Relaxed structures from a DFT study of the reaction O-H* + ZrCl4 → O-ZrCl3* + HCl (first ligand exchange) on α-cristobalite SiO2(101) with 4.9 single silanols per nm²

They can include metastable forms and reference structures, such as a clean host or a free molecule. Learned potentials proposed many of the starting structures, and made any amorphous part.

A slab (Cl4H16O64Si32Zr), relaxed in r2SCAN+rVV10 with the first 40 atoms held:
117
Lattice="12.8567 0 0 -2.0524 12.6918 0 0 0 25" pbc="T T F"
H 7.08 2.814 6
H 3.353 5.987 6
H -0.375 9.16 6
H 8.755 12.333 6
H 1.73 0.184 6.474
H 10.859 3.357 6.474
H 7.132 6.53 6.474
H 3.405 9.703 6.474
O 5.86 1.102 7.332
O 2.133 4.275 7.332
O 11.262 7.448 7.332
O 7.535 10.621 7.332
Si 6.589 2.542 7.355
Si 2.862 5.715 7.355
Si -0.866 8.888 7.355
Si 8.264 12.061 7.355
Si 2.254 0.295 7.843
O 9.267 0.518 7.774
Si 11.383 3.467 7.843
O 5.539 3.691 7.774
Si 7.656 6.64 7.843
O 1.812 6.864 7.774
Si 3.929 9.813 7.843
O 10.941 10.037 7.774
O 0 2.816 7.898
O 9.129 5.989 7.898
O 5.402 9.162 7.898
O 1.675 12.335 7.898
Si 5.232 0.017 8.345
O 2.383 1.84 8.29
Si 1.505 3.19 8.345
O 11.512 5.013 8.29
Si 10.634 6.363 8.345
O 7.785 8.186 8.29
Si 6.907 9.536 8.345
O 4.058 11.358 8.29
O 7.806 2.577 8.414
O 4.078 5.75 8.414
O 0.351 8.923 8.414
O 9.481 12.096 8.414
Si 1.647 8.065 8.848
Si 10.782 11.24 8.848
Si 9.104 1.717 8.861
O 10.407 2.672 8.865
Si 5.377 4.893 8.858
O 6.682 5.844 8.863
O 2.953 9.019 8.866
O -0.773 12.195 8.863
O 5.224 0.663 9.825
O 1.524 3.836 9.817
O 10.635 6.989 9.831
O 6.985 10.176 9.82
O 1.42 7.497 10.342
O 10.61 10.663 10.347
O 8.913 1.141 10.365
O 5.173 4.351 10.367
O 0.076 2.158 11.226
O 5.563 8.432 11.157
Si 4.593 0.402 11.282
Si 0.857 3.578 11.258
O 9.268 5.289 11.296
Si 10.008 6.733 11.296
Si 6.331 9.855 11.25
O 1.758 11.671 11.258
O -0.158 4.781 11.606
O 5.264 11.029 11.577
O 3.598 1.593 11.697
O 8.976 7.923 11.654
Si 9.398 1.307 11.907
Si 5.663 4.532 11.904
Si 1.936 7.672 11.864
Si 11.073 10.876 11.881
O 3.416 7.053 12.013
O 10.885 0.725 12.122
O 7.135 3.913 12.093
O -0.313 10.248 12.15
O 9.467 2.858 12.336
O 5.772 6.087 12.342
Si 4.945 7.469 12.306
O 2.073 9.242 12.254
O -1.634 12.439 12.262
O 5.801 0.34 12.352
Si 12.427 1.121 12.373
O 2.024 3.593 12.369
Si 8.674 4.265 12.414
O 11.197 6.791 12.387
O 7.445 9.876 12.412
Si 1.237 10.606 12.353
Si 5.049 12.165 12.697
O 8.381 0.435 12.839
Si 3.34 2.763 12.801
Si -0.366 5.902 12.762
O 0.924 6.882 12.839
Si 8.796 9.06 12.805
O 10.025 10.11 12.825
O 4.623 3.742 12.854
O 5.122 8.341 13.675
O -0.213 1.808 13.831
O 1.521 11.302 13.84
O 8.8 4.943 13.881
H 4.959 10.326 13.973
O 4.688 11.265 14.079
H 0.679 1.768 14.205
O 2.929 2.144 14.24
O -0.712 5.193 14.179
H 9.684 5.032 14.259
O 8.712 8.427 14.282
H -0.348 4.32 14.357
H 8.214 7.617 14.414
H 4.494 8.201 14.405
H 0.734 11.492 14.373
H 3.641 1.789 14.797
Cl 5.665 1.106 15.337
Cl 2.883 9.034 15.576
Zr 3.121 11.457 15.763
Cl 0.997 11.903 16.733
Cl 4.527 11.306 17.605

A slab (Cl4H16O64Si32Zr), relaxed in r2SCAN+rVV10 with the first 40 atoms held:
117
Lattice="12.8567 0 0 -2.0524 12.6918 0 0 0 25" pbc="T T F"
H 7.08 2.814 6
H 3.353 5.987 6
H -0.375 9.16 6
H 8.755 12.333 6
H 1.73 0.184 6.474
H 10.859 3.357 6.474
H 7.132 6.53 6.474
H 3.405 9.703 6.474
O 5.86 1.102 7.332
O 2.133 4.275 7.332
O 11.262 7.448 7.332
O 7.535 10.621 7.332
Si 6.589 2.542 7.355
Si 2.862 5.715 7.355
Si -0.866 8.888 7.355
Si 8.264 12.061 7.355
Si 2.254 0.295 7.843
O 9.267 0.518 7.774
Si 11.383 3.467 7.843
O 5.539 3.691 7.774
Si 7.656 6.64 7.843
O 1.812 6.864 7.774
Si 3.929 9.813 7.843
O 10.941 10.037 7.774
O 0 2.816 7.898
O 9.129 5.989 7.898
O 5.402 9.162 7.898
O 1.675 12.335 7.898
Si 5.232 0.017 8.345
O 2.383 1.84 8.29
Si 1.505 3.19 8.345
O 11.512 5.013 8.29
Si 10.634 6.363 8.345
O 7.785 8.186 8.29
Si 6.907 9.536 8.345
O 4.058 11.358 8.29
O 7.806 2.577 8.414
O 4.078 5.75 8.414
O 0.351 8.923 8.414
O 9.481 12.096 8.414
Si 10.779 11.238 8.85
Si 9.104 1.716 8.861
O 10.407 2.671 8.865
Si 5.378 4.893 8.856
O 6.682 5.846 8.863
Si 1.652 8.066 8.852
O 2.952 9.025 8.862
O -0.774 12.192 8.865
O 5.219 0.673 9.82
O 1.503 3.825 9.825
O 10.65 6.99 9.83
O 6.964 10.206 9.805
O 10.585 10.654 10.345
O 8.907 1.14 10.364
O 5.186 4.342 10.363
O 1.477 7.503 10.356
O 5.522 8.468 11.124
Si 6.283 9.894 11.223
O 1.687 11.728 11.235
Si 4.561 0.436 11.27
O 0.052 2.179 11.278
Si 0.84 3.597 11.274
O 9.251 5.293 11.273
Si 9.999 6.731 11.28
O -0.158 4.821 11.613
O 8.961 7.926 11.614
O 5.219 11.059 11.568
O 3.59 1.653 11.67
Si 9.375 1.305 11.911
Si 5.668 4.548 11.9
Si 1.957 7.733 11.888
Si 11.039 10.861 11.883
O 10.858 0.718 12.141
O 7.136 3.929 12.126
O 3.439 7.154 12.134
O 2.06 9.315 12.228
O -0.345 10.245 12.15
O 9.462 2.859 12.329
O 5.798 6.111 12.291
Si 4.996 7.505 12.328
Si 1.194 10.659 12.341
O -1.677 12.425 12.259
O 5.756 0.355 12.352
Si 12.4 1.116 12.401
O 2.011 3.63 12.381
Si 8.683 4.271 12.409
O 11.164 6.802 12.399
O 7.422 9.93 12.364
Si 8.733 9.062 12.747
Si 5.003 12.182 12.706
O 8.341 0.45 12.838
Si 3.334 2.8 12.799
Si -0.365 5.951 12.761
O 0.91 6.946 12.831
O 9.999 10.066 12.829
O 4.612 3.788 12.854
O 5.28 8.322 13.714
O 1.467 11.377 13.814
O -0.241 1.753 13.876
O 8.89 4.969 13.863
H 4.86 10.328 13.991
H 6.154 8.206 14.117
O 4.644 11.283 14.082
H 0.656 1.744 14.235
O 2.934 2.164 14.23
O -0.711 5.271 14.194
O 8.357 8.372 14.17
H 9.766 4.876 14.26
H 8.765 7.53 14.396
H 0.686 11.568 14.356
H -0.155 4.561 14.523
H 3.652 1.805 14.779
Cl 5.655 1.133 15.324
Cl 2.834 9.118 15.5
Zr 3.056 11.478 15.772
Cl 0.915 11.989 16.694
Cl 4.421 11.343 17.651

A slab (Cl4H16O64Si32Zr), relaxed in r2SCAN+rVV10 with the first 40 atoms held:
117
Lattice="12.8567 0 0 -2.0524 12.6918 0 0 0 25" pbc="T T F"
H 7.08 2.814 6
H 3.353 5.987 6
H -0.375 9.16 6
H 8.755 12.333 6
H 1.73 0.184 6.474
H 10.859 3.357 6.474
H 7.132 6.53 6.474
H 3.405 9.703 6.474
O 5.86 1.102 7.332
O 2.133 4.275 7.332
O 11.262 7.448 7.332
O 7.535 10.621 7.332
Si 6.589 2.542 7.355
Si 2.862 5.715 7.355
Si -0.866 8.888 7.355
Si 8.264 12.061 7.355
Si 2.254 0.295 7.843
O 9.267 0.518 7.774
Si 11.383 3.467 7.843
O 5.539 3.691 7.774
Si 7.656 6.64 7.843
O 1.812 6.864 7.774
Si 3.929 9.813 7.843
O 10.941 10.037 7.774
O 0 2.816 7.898
O 9.129 5.989 7.898
O 5.402 9.162 7.898
O 1.675 12.335 7.898
Si 5.232 0.017 8.345
O 2.383 1.84 8.29
Si 1.505 3.19 8.345
O 11.512 5.013 8.29
Si 10.634 6.363 8.345
O 7.785 8.186 8.29
Si 6.907 9.536 8.345
O 4.058 11.358 8.29
O 7.806 2.577 8.414
O 4.078 5.75 8.414
O 0.351 8.923 8.414
O 9.481 12.096 8.414
Si 1.645 8.065 8.848
Si 10.778 11.237 8.849
Si 9.107 1.72 8.854
O 10.408 2.674 8.864
Si 5.378 4.896 8.858
O 6.682 5.847 8.863
O 2.954 9.015 8.867
O -0.773 12.19 8.864
O 5.235 0.622 9.844
O 1.543 3.829 9.823
O 10.658 7.005 9.822
O 6.974 10.161 9.828
O 1.401 7.485 10.334
O 10.555 10.658 10.336
O 8.924 1.154 10.36
O 5.191 4.372 10.377
O 0.133 2.113 11.218
O 9.257 5.299 11.235
O 5.519 8.469 11.208
Si 4.605 0.369 11.309
Si 0.887 3.544 11.265
Si 10.014 6.732 11.272
Si 6.329 9.871 11.268
O 1.747 11.658 11.31
O -0.157 4.725 11.612
O 8.979 7.914 11.637
O 5.289 11.07 11.592
O 3.629 1.593 11.69
Si 9.432 1.344 11.889
Si 5.674 4.556 11.915
Si 1.913 7.643 11.857
Si 11.074 10.831 11.858
O 3.395 7.013 11.988
O -0.321 10.166 12.014
O 10.908 0.739 12.104
O 7.151 3.951 12.122
O 9.508 2.898 12.31
Si 4.901 7.474 12.323
O 2.048 9.194 12.295
O -1.626 12.39 12.255
O 5.808 0.343 12.396
Si 12.462 1.083 12.361
O 2.046 3.571 12.39
Si 8.701 4.295 12.386
O 5.76 6.11 12.377
O 11.19 6.748 12.38
O 7.452 9.871 12.421
Si 1.198 10.569 12.38
Si 5.096 12.213 12.708
O 8.402 0.516 12.834
Si 3.375 2.749 12.8
Si -0.376 5.855 12.754
O 0.915 6.83 12.835
Si 8.797 9.036 12.801
O 10.032 10.077 12.827
O 4.643 3.748 12.859
O 4.993 8.361 13.7
O -0.18 1.777 13.818
O 8.89 5.008 13.837
O 1.367 11.243 13.844
H 4.951 10.388 13.992
O 4.915 11.358 14.134
H 0.698 1.681 14.211
H 9.786 5.012 14.201
O -0.735 5.146 14.172
O 3.016 2.123 14.252
H -0.383 4.264 14.334
H 8.506 7.402 14.293
O 8.662 8.351 14.253
H 4.6 8.033 14.514
H 1.607 10.674 14.585
H 3.702 1.634 14.721
Cl 6.069 1.262 15.488
Cl 3.278 9.82 16.172
Zr 4.598 11.826 16.373
Cl 6.877 11.453 16.648
Cl 3.953 12.274 18.574

A slab (Cl4H16O64Si32Zr), relaxed in r2SCAN+rVV10 with the first 40 atoms held:
117
Lattice="12.8567 0 0 -2.0524 12.6918 0 0 0 25" pbc="T T F"
H 7.08 2.814 6
H 3.353 5.987 6
H -0.375 9.16 6
H 8.755 12.333 6
H 1.73 0.184 6.474
H 10.859 3.357 6.474
H 7.132 6.53 6.474
H 3.405 9.703 6.474
O 5.86 1.102 7.332
O 2.133 4.275 7.332
O 11.262 7.448 7.332
O 7.535 10.621 7.332
Si 6.589 2.542 7.355
Si 2.862 5.715 7.355
Si -0.866 8.888 7.355
Si 8.264 12.061 7.355
Si 2.254 0.294 7.843
O 9.266 0.518 7.774
Si 11.383 3.467 7.843
O 5.539 3.691 7.774
Si 7.656 6.64 7.843
O 1.812 6.864 7.774
Si 3.929 9.813 7.843
O 10.942 10.037 7.774
O 0 2.816 7.898
O 9.129 5.989 7.898
O 5.402 9.162 7.898
O 1.675 12.335 7.898
Si 5.232 0.017 8.345
O 2.383 1.84 8.29
Si 1.505 3.19 8.345
O 11.512 5.013 8.29
Si 10.634 6.363 8.345
O 7.785 8.186 8.29
Si 6.907 9.536 8.345
O 4.058 11.358 8.29
O 7.806 2.577 8.414
O 4.078 5.75 8.414
O 0.351 8.923 8.414
O 9.48 12.096 8.414
Si 1.655 8.067 8.849
Si 10.779 11.238 8.85
Si 9.103 1.716 8.861
O 10.407 2.671 8.867
Si 5.374 4.893 8.852
O 6.683 5.841 8.865
O 2.952 9.027 8.862
O -0.775 12.193 8.864
O 5.233 0.679 9.817
O 1.493 3.818 9.83
O 10.655 6.963 9.844
O 6.982 10.209 9.803
O 10.593 10.642 10.341
O 8.899 1.146 10.365
O 5.141 4.34 10.351
O 1.498 7.504 10.352
O 5.598 8.426 11.116
Si 6.322 9.87 11.224
O 1.695 11.731 11.212
Si 4.581 0.43 11.267
O 0.075 2.192 11.336
Si 0.863 3.608 11.301
O 9.275 5.284 11.334
Si 10.039 6.712 11.314
O 9.006 7.913 11.644
O 5.232 11.009 11.574
O 3.616 1.642 11.685
O -0.117 4.839 11.657
Si 9.384 1.276 11.909
Si 5.684 4.511 11.868
Si 2.013 7.748 11.869
Si 11.07 10.856 11.872
O 7.145 3.85 11.986
O 10.871 0.686 12.096
O 3.492 7.153 12.104
O -0.313 10.232 12.127
O 2.121 9.332 12.2
O -1.647 12.42 12.235
O 5.778 0.32 12.345
O 5.844 6.067 12.283
Si 5.054 7.469 12.315
Si 1.224 10.654 12.318
Si 12.403 1.093 12.411
O 9.454 2.818 12.382
O 2.062 3.64 12.379
Si 8.661 4.225 12.397
O 11.208 6.783 12.427
O 7.462 9.923 12.364
Si 5.019 12.141 12.702
O 8.362 0.402 12.834
Si 3.366 2.793 12.809
Si -0.295 5.98 12.803
O 0.973 6.989 12.832
Si 8.775 9.064 12.76
O 10.041 10.067 12.835
O 4.66 3.761 12.864
O 5.33 8.28 13.707
O 8.776 4.946 13.85
O 1.491 11.363 13.799
O 12.535 1.652 13.92
H 4.877 10.294 13.99
H 6.207 8.177 14.106
O 4.657 11.247 14.08
O 2.965 2.17 14.245
O 8.395 8.398 14.194
H 0.559 1.812 14.278
O -0.513 5.35 14.274
H 0.701 11.624 14.297
H 8.878 7.614 14.475
H 8.948 4.396 14.617
H 3.682 1.804 14.79
H 0.256 5.204 14.828
Cl 5.683 1.096 15.329
Cl 2.837 9.076 15.474
Zr 3.06 11.438 15.757
Cl 0.932 11.963 16.689
Cl 4.426 11.283 17.637

A slab (Cl3H15O64Si32Zr), relaxed in r2SCAN+rVV10 with the first 40 atoms held:
115
Lattice="12.8567 0 0 -2.0524 12.6918 0 0 0 25" pbc="T T F"
H 7.08 2.814 6
H 3.353 5.987 6
H -0.375 9.16 6
H 8.755 12.333 6
H 1.73 0.184 6.474
H 10.859 3.357 6.474
H 7.132 6.53 6.474
H 3.405 9.703 6.474
O 5.86 1.102 7.332
O 2.133 4.275 7.332
O 11.262 7.448 7.332
O 7.535 10.621 7.332
Si 6.589 2.542 7.355
Si 2.862 5.715 7.355
Si -0.866 8.888 7.355
Si 8.264 12.061 7.355
Si 2.254 0.295 7.843
O 9.267 0.518 7.774
Si 11.383 3.467 7.843
O 5.539 3.691 7.774
Si 7.656 6.64 7.843
O 1.812 6.864 7.774
Si 3.929 9.813 7.843
O 10.941 10.037 7.774
O 0 2.816 7.898
O 9.129 5.989 7.898
O 5.402 9.162 7.898
O 1.675 12.335 7.898
Si 5.232 0.017 8.345
O 2.383 1.84 8.29
Si 1.505 3.19 8.345
O 11.512 5.013 8.29
Si 10.634 6.363 8.345
O 7.785 8.186 8.29
Si 6.907 9.536 8.345
O 4.058 11.358 8.29
O 7.806 2.577 8.414
O 4.078 5.75 8.414
O 0.351 8.923 8.414
O 9.481 12.096 8.414
Si 1.644 8.062 8.845
Si 9.105 1.719 8.857
O 10.408 2.673 8.865
Si 5.378 4.896 8.857
O 6.682 5.847 8.863
O 2.951 9.016 8.866
Si 10.783 11.238 8.853
O -0.774 12.197 8.862
O 5.227 0.653 9.832
O 1.528 3.833 9.819
O 10.65 7.002 9.824
O 6.965 10.163 9.828
O 1.399 7.458 10.32
O 8.911 1.155 10.364
O 5.186 4.366 10.373
O 10.618 10.664 10.353
O 0.066 2.157 11.219
O 9.23 5.318 11.248
O 5.491 8.488 11.207
Si 4.57 0.411 11.284
Si 0.847 3.575 11.253
Si 9.994 6.749 11.273
Si 6.306 9.887 11.267
O 1.727 11.689 11.264
O -0.177 4.776 11.585
O 8.969 7.946 11.618
O 5.275 11.096 11.581
O 3.586 1.624 11.676
Si 1.907 7.647 11.84
Si 9.392 1.347 11.902
Si 5.658 4.567 11.912
Si 11.078 10.876 11.893
O 3.383 7.014 12.001
O 10.868 0.749 12.134
O 7.129 3.955 12.137
O 2.052 9.213 12.203
O -0.312 10.253 12.166
O 9.474 2.904 12.313
Si 4.891 7.485 12.326
O -1.655 12.443 12.262
O 5.761 0.38 12.386
Si 12.418 1.126 12.372
O 2.003 3.594 12.378
Si 8.677 4.307 12.396
O 5.757 6.124 12.353
O 11.165 6.775 12.387
O 7.428 9.888 12.422
Si 1.246 10.601 12.37
Si -0.393 5.887 12.747
Si 5.037 12.225 12.703
O 8.353 0.518 12.843
Si 3.337 2.782 12.791
O 0.894 6.87 12.831
Si 8.783 9.061 12.79
O 10.008 10.114 12.822
O 4.61 3.775 12.852
O 5.006 8.355 13.703
O -0.218 1.83 13.824
O 8.872 5.015 13.848
O 1.628 11.205 13.827
H 5.008 10.472 14.121
O 4.682 11.391 14.107
H 0.651 1.722 14.232
O 2.981 2.159 14.243
H 9.769 5.022 14.208
O -0.74 5.156 14.157
O 8.658 8.369 14.239
H -0.395 4.267 14.299
H 8.5 7.42 14.28
H 4.617 8.047 14.528
H 3.707 1.943 14.847
Zr 2.683 11.568 15.4
Cl 5.635 1.095 15.654
Cl 3.6 9.584 16.349
Cl 0.931 11.877 16.93

A slab (Cl3H15O64Si32Zr), relaxed in r2SCAN+rVV10 with the first 40 atoms held:
115
Lattice="12.8567 0 0 -2.0524 12.6918 0 0 0 25" pbc="T T F"
H 7.08 2.814 6
H 3.353 5.987 6
H -0.375 9.16 6
H 8.755 12.333 6
H 1.73 0.184 6.474
H 10.859 3.357 6.474
H 7.132 6.53 6.474
H 3.405 9.703 6.474
O 5.86 1.102 7.332
O 2.133 4.275 7.332
O 11.262 7.448 7.332
O 7.535 10.621 7.332
Si 6.589 2.542 7.355
Si 2.862 5.715 7.355
Si -0.866 8.888 7.355
Si 8.264 12.061 7.355
Si 2.254 0.295 7.843
O 9.267 0.518 7.774
Si 11.383 3.467 7.843
O 5.539 3.691 7.774
Si 7.656 6.64 7.843
O 1.812 6.864 7.774
Si 3.929 9.813 7.843
O 10.941 10.037 7.774
O 0 2.816 7.898
O 9.129 5.989 7.898
O 5.402 9.162 7.898
O 1.675 12.335 7.898
Si 5.232 0.017 8.345
O 2.383 1.84 8.29
Si 1.505 3.19 8.345
O 11.512 5.013 8.29
Si 10.634 6.363 8.345
O 7.785 8.186 8.29
Si 6.907 9.536 8.345
O 4.058 11.358 8.29
O 7.806 2.577 8.414
O 4.078 5.75 8.414
O 0.351 8.923 8.414
O 9.481 12.096 8.414
Si 1.649 8.064 8.849
Si 9.105 1.718 8.856
O 10.407 2.673 8.865
Si 5.379 4.895 8.853
O 6.681 5.849 8.862
O 2.951 9.022 8.864
Si 10.781 11.237 8.855
O -0.775 12.195 8.863
O 5.221 0.663 9.827
O 1.514 3.823 9.826
O 10.651 7.002 9.825
O 6.947 10.193 9.815
O 1.453 7.467 10.336
O 8.906 1.146 10.357
O 5.199 4.341 10.36
O 10.606 10.656 10.353
O 5.468 8.517 11.18
Si 6.264 9.924 11.243
Si 4.546 0.446 11.275
O 0.047 2.176 11.262
Si 0.837 3.591 11.268
O 9.223 5.329 11.255
Si 9.989 6.758 11.271
O 1.687 11.734 11.262
O -0.173 4.809 11.591
O 8.961 7.958 11.602
O 5.232 11.125 11.573
O 3.574 1.674 11.652
Si 9.384 1.341 11.895
Si 5.677 4.569 11.893
Si 1.935 7.694 11.864
Si 11.066 10.865 11.894
O 10.854 0.73 12.132
O 7.139 3.945 12.146
O 3.414 7.094 12.101
O 2.056 9.268 12.197
O -0.324 10.252 12.168
O 9.489 2.901 12.288
O 5.806 6.137 12.269
Si 4.951 7.501 12.342
O -1.675 12.433 12.259
O 5.734 0.421 12.381
Si 12.4 1.116 12.389
O 1.996 3.623 12.392
Si 8.689 4.299 12.397
O 11.152 6.8 12.394
O 7.406 9.943 12.385
Si 1.228 10.641 12.375
Si -0.386 5.93 12.745
Si 8.732 9.084 12.749
Si 5.002 12.254 12.7
O 8.331 0.532 12.836
Si 3.341 2.819 12.786
O 4.61 3.818 12.842
O 0.893 6.918 12.826
O 9.998 10.085 12.828
O 5.155 8.261 13.773
O 1.593 11.259 13.825
O -0.246 1.779 13.859
O 8.92 4.983 13.855
O 4.623 11.445 14.106
O 3.023 2.176 14.236
H 9.816 4.921 14.213
O -0.735 5.217 14.165
H 6.013 8.146 14.201
O 8.378 8.375 14.168
H 4.926 10.522 14.17
H 0.602 1.623 14.293
H -0.285 4.395 14.384
H 8.782 7.524 14.364
H 3.759 2.051 14.854
Zr 2.614 11.725 15.405
Cl 5.683 1.208 15.644
Cl 3.519 9.832 16.47
Cl 0.806 12.166 16.84

A slab (Cl3H15O64Si32Zr), relaxed in r2SCAN+rVV10 with the first 40 atoms held:
115
Lattice="12.8567 0 0 -2.0524 12.6918 0 0 0 25" pbc="T T F"
H 7.08 2.814 6
H 3.353 5.987 6
H -0.375 9.16 6
H 8.755 12.333 6
H 1.73 0.184 6.474
H 10.859 3.357 6.474
H 7.132 6.53 6.474
H 3.405 9.703 6.474
O 5.86 1.102 7.332
O 2.133 4.275 7.332
O 11.262 7.448 7.332
O 7.535 10.621 7.332
Si 6.589 2.542 7.355
Si 2.862 5.715 7.355
Si -0.866 8.888 7.355
Si 8.264 12.061 7.355
Si 2.254 0.295 7.843
O 9.267 0.518 7.774
Si 11.383 3.467 7.843
O 5.539 3.691 7.774
Si 7.656 6.64 7.843
O 1.812 6.864 7.774
Si 3.929 9.813 7.843
O 10.941 10.037 7.774
O 0 2.816 7.898
O 9.129 5.989 7.898
O 5.402 9.162 7.898
O 1.675 12.335 7.898
Si 5.232 0.017 8.345
O 2.383 1.84 8.29
Si 1.505 3.19 8.345
O 11.512 5.013 8.29
Si 10.634 6.363 8.345
O 7.785 8.186 8.29
Si 6.907 9.536 8.345
O 4.058 11.358 8.29
O 7.806 2.577 8.414
O 4.078 5.75 8.414
O 0.351 8.923 8.414
O 9.481 12.096 8.414
Si 9.1 1.718 8.851
O 10.407 2.669 8.865
Si 5.379 4.892 8.856
O 6.68 5.849 8.862
Si 1.652 8.069 8.856
O 2.954 9.023 8.862
Si 10.782 11.237 8.852
O -0.776 12.197 8.862
O 5.277 0.654 9.815
O 1.51 3.806 9.84
O 10.641 7 9.828
O 6.929 10.186 9.818
O 8.856 1.14 10.339
O 10.621 10.645 10.348
O 5.196 4.331 10.36
O 1.466 7.545 10.375
Si 4.558 0.483 11.237
O 5.44 8.546 11.228
Si 6.229 9.961 11.247
O -0.053 2.283 11.317
Si 0.839 3.634 11.296
O 9.188 5.361 11.273
Si 9.966 6.782 11.274
O 1.667 11.783 11.26
O 3.578 1.738 11.462
O 5.21 11.178 11.546
O -0.097 4.912 11.603
O 8.954 8.001 11.596
Si 9.331 1.342 11.872
Si 5.647 4.558 11.902
Si 1.921 7.788 11.913
Si 11.033 10.922 11.892
O 10.793 0.693 12.069
O 9.474 2.906 12.242
O 7.118 3.957 12.171
O 3.382 7.175 12.186
O -0.35 10.347 12.235
O -1.717 12.506 12.176
O 5.746 6.129 12.261
O 2.037 9.366 12.279
O 5.702 0.473 12.377
Si 12.311 1.154 12.364
O 1.991 3.584 12.433
Si 8.674 4.302 12.399
O 11.124 6.822 12.405
Si 4.942 7.52 12.389
O 7.375 9.98 12.387
Si 1.195 10.731 12.394
Si 3.348 2.746 12.715
Si 8.707 9.13 12.736
Si 4.957 12.274 12.714
O 8.285 0.568 12.838
O 4.584 3.782 12.841
Si -0.385 6.004 12.765
O 9.963 10.146 12.818
O 0.852 7.041 12.866
O 12.518 1.804 13.84
O 5.2 8.218 13.838
O 8.927 4.945 13.871
O 1.52 11.447 13.868
O 3.186 1.821 14.028
H 2.465 11.381 14.12
O 4.544 11.502 14.089
H 9.832 4.898 14.207
O -0.728 5.278 14.178
H 6.103 8.162 14.18
O 8.355 8.427 14.16
H 4.949 10.649 14.283
H 8.836 7.633 14.413
H -0.176 4.549 14.476
H 12.436 1.214 14.598
Cl -1.248 11.782 15.322
Zr 2.725 0.519 15.388
Cl 2.536 12.506 16.629
Cl 1.771 2.05 16.901

A slab (Cl3H15O64Si32Zr), relaxed in r2SCAN+rVV10 with the first 40 atoms held:
115
Lattice="12.8567 0 0 -2.0524 12.6918 0 0 0 25" pbc="T T F"
H 7.08 2.814 6
H 3.353 5.987 6
H -0.375 9.16 6
H 8.755 12.333 6
H 1.73 0.184 6.474
H 10.859 3.357 6.474
H 7.132 6.53 6.474
H 3.405 9.703 6.474
O 5.86 1.102 7.332
O 2.133 4.275 7.332
O 11.262 7.448 7.332
O 7.535 10.621 7.332
Si 6.589 2.542 7.355
Si 2.862 5.715 7.355
Si -0.866 8.888 7.355
Si 8.264 12.061 7.355
Si 2.254 0.294 7.843
O 9.266 0.518 7.774
Si 11.383 3.467 7.843
O 5.539 3.691 7.774
Si 7.656 6.64 7.843
O 1.812 6.864 7.774
Si 3.929 9.813 7.843
O 10.942 10.037 7.774
O 0 2.816 7.898
O 9.129 5.989 7.898
O 5.402 9.162 7.898
O 1.675 12.335 7.898
Si 5.232 0.017 8.345
O 2.383 1.84 8.29
Si 1.505 3.19 8.345
O 11.512 5.013 8.29
Si 10.634 6.363 8.345
O 7.785 8.186 8.29
Si 6.907 9.536 8.345
O 4.058 11.358 8.29
O 7.806 2.577 8.414
O 4.078 5.75 8.414
O 0.351 8.923 8.414
O 9.48 12.096 8.414
Si 1.65 8.064 8.849
Si 9.105 1.717 8.856
O 10.407 2.673 8.865
Si 5.379 4.895 8.854
O 6.681 5.85 8.863
O 2.951 9.022 8.864
Si 10.781 11.237 8.854
O -0.775 12.195 8.863
O 5.223 0.664 9.827
O 1.513 3.825 9.826
O 10.646 7.002 9.825
O 6.948 10.196 9.813
O 1.459 7.468 10.337
O 8.906 1.139 10.355
O 5.201 4.342 10.361
O 10.605 10.657 10.351
O 5.469 8.52 11.178
Si 6.263 9.928 11.239
Si 4.547 0.45 11.274
O 0.039 2.187 11.264
Si 0.835 3.598 11.268
O 9.218 5.338 11.267
Si 9.985 6.764 11.275
O 1.683 11.741 11.26
O 3.577 1.68 11.648
O -0.168 4.821 11.593
O 8.963 7.97 11.61
O 5.228 11.127 11.567
Si 9.385 1.339 11.892
Si 5.677 4.571 11.894
Si 1.939 7.702 11.865
Si 11.067 10.873 11.891
O 10.854 0.728 12.133
O 3.416 7.104 12.113
O 7.137 3.946 12.154
O 2.058 9.278 12.19
O -0.324 10.256 12.167
O -1.67 12.442 12.248
O 9.488 2.899 12.275
O 5.805 6.139 12.268
Si 4.956 7.506 12.344
O 5.733 0.422 12.382
Si 12.398 1.121 12.388
O 1.994 3.626 12.392
Si 8.689 4.297 12.402
O 11.152 6.808 12.395
O 7.403 9.952 12.382
Si 1.227 10.648 12.372
Si -0.384 5.942 12.746
Si 5.001 12.253 12.697
O 8.331 0.53 12.834
Si 3.34 2.822 12.785
O 4.608 3.822 12.844
O 0.894 6.931 12.827
Si 8.731 9.1 12.751
O 9.999 10.1 12.828
O 5.171 8.269 13.772
O 1.591 11.263 13.823
O -0.25 1.776 13.86
O 8.924 4.96 13.867
O 4.626 11.437 14.101
O 3.02 2.175 14.233
H 9.825 4.91 14.215
O -0.738 5.237 14.169
H 6.035 8.155 14.192
O 8.366 8.41 14.176
H 4.928 10.513 14.156
H 0.607 1.644 14.283
H -0.25 4.449 14.427
H 8.829 7.608 14.436
H 3.756 2.04 14.849
Zr 2.618 11.711 15.403
Cl 5.685 1.193 15.647
Cl 3.51 9.799 16.447
Cl 0.817 12.149 16.849
